Relaxed crystal structures

RbAu4Ge4 (I4/m), relaxed in r2SCAN:
{"group": "I4/m", "cell": {"a": 9.075, "c": 5.06}, "sites": [["Rb", "2a", 0, 0, 0], ["Au", "8h", 0.1985, 0.3485, 0], ["Ge", "8h", 0.1251, 0.6231, 0]]}

LuAuGe (F-43m), relaxed in r2SCAN:
{"group": "F-43m", "cell": {"a": 6.396}, "sites": [["Lu", "4b", 0.5, 0.5, 0.5], ["Au", "4c", 0.25, 0.25, 0.25], ["Ge", "4a", 0, 0, 0]]}

LiMgAuGe (F-43m), relaxed in PBE:
{"group": "F-43m", "cell": {"a": 6.457}, "sites": [["Mg", "4b", 0.5, 0.5, 0.5], ["Au", "4c", 0.25, 0.25, 0.25], ["Li", "4d", 0.75, 0.75, 0.75], ["Ge", "4a", 0, 0, 0]]}

LuAuGe (P63mc), relaxed in r2SCAN:
{"group": "P6_3mc", "cell": {"a": 4.44, "c": 14.788}, "sites": [["Lu", "2b", "1/3", "2/3", 0.626], ["Lu", "2b", "1/3", "2/3", 0.8647], ["Au", "2a", 0, 0, 0.2071], ["Au", "2b", "1/3", "2/3", 0.4415], ["Ge", "2a", 0, 0, 0.004], ["Ge", "2b", "1/3", "2/3", 0.2557]]}

LaAuGe (F-43m), relaxed in PBE:
{"group": "F-43m", "cell": {"a": 6.819}, "sites": [["La", "4b", 0.5, 0.5, 0.5], ["Au", "4c", 0.25, 0.25, 0.25], ["Ge", "4a", 0, 0, 0]]}

CaHfAu2Ge2 (P-4m2), relaxed in PBE:
{"group": "P-4m2", "cell": {"a": 4.58, "c": 6.305}, "sites": [["Ca", "1a", 0, 0, 0], ["Hf", "1c", 0.5, 0.5, 0.5], ["Ge", "1b", 0.5, 0.5, 0], ["Ge", "1d", 0, 0, 0.5], ["Au", "2g", 0, 0.5, 0.2691]]}

YAuGe (P63mc), relaxed in r2SCAN:
{"group": "P6_3mc", "cell": {"a": 4.479, "c": 15.208}, "sites": [["Y", "2b", "1/3", "2/3", 0.626], ["Y", "2b", "1/3", "2/3", 0.8659], ["Au", "2a", 0, 0, 0.218], ["Au", "2b", "1/3", "2/3", 0.4435], ["Ge", "2a", 0, 0, 0.0034], ["Ge", "2b", "1/3", "2/3", 0.2566]]}

LiCaAuGe (F-43m), relaxed in PBE:
{"group": "F-43m", "cell": {"a": 6.735}, "sites": [["Ca", "4b", 0.5, 0.5, 0.5], ["Au", "4c", 0.25, 0.25, 0.25], ["Li", "4d", 0.75, 0.75, 0.75], ["Ge", "4a", 0, 0, 0]]}

LiCaAuGe (F-43m), relaxed in r2SCAN:
{"group": "F-43m", "cell": {"a": 6.668}, "sites": [["Ca", "4b", 0.5, 0.5, 0.5], ["Au", "4c", 0.25, 0.25, 0.25], ["Li", "4d", 0.75, 0.75, 0.75], ["Ge", "4a", 0, 0, 0]]}

LiCaAuGe (F-43m), relaxed in r2SCAN:
{"group": "F-43m", "cell": {"a": 6.83}, "sites": [["Ca", "4b", 0.5, 0.5, 0.5], ["Au", "4c", 0.25, 0.25, 0.25], ["Ge", "4d", 0.75, 0.75, 0.75], ["Li", "4a", 0, 0, 0]]}

LiSrAuGe (F-43m), relaxed in PBE:
{"group": "F-43m", "cell": {"a": 6.992}, "sites": [["Sr", "4b", 0.5, 0.5, 0.5], ["Au", "4c", 0.25, 0.25, 0.25], ["Li", "4d", 0.75, 0.75, 0.75], ["Ge", "4a", 0, 0, 0]]}

Li3LuAu2Ge2 (P-4m2), relaxed in r2SCAN:
{"group": "P-4m2", "cell": {"a": 4.428, "c": 6.661}, "sites": [["Lu", "1a", 0, 0, 0], ["Li", "1c", 0.5, 0.5, 0.5], ["Ge", "1b", 0.5, 0.5, 0], ["Ge", "1d", 0, 0, 0.5], ["Au", "2g", 0, 0.5, 0.2727], ["Li", "2g", 0, 0.5, 0.7008]]}

LuAuGe (P63mc), relaxed in r2SCAN:
{"group": "P6_3mc", "cell": {"a": 4.467, "c": 22.186}, "sites": [["Lu", "2b", "1/3", "2/3", 0.572], ["Lu", "2a", 0, 0, 0.2458], ["Lu", "2b", "1/3", "2/3", 0.4134], ["Au", "2a", 0, 0, 0.1222], ["Au", "2b", "1/3", "2/3", 0.2896], ["Au", "2b", "1/3", "2/3", 0.9659], ["Ge", "2a", 0, 0, -0.0011], ["Ge", "2b", "1/3", "2/3", 0.1625], ["Ge", "2b", "1/3", "2/3", 0.8327]]}
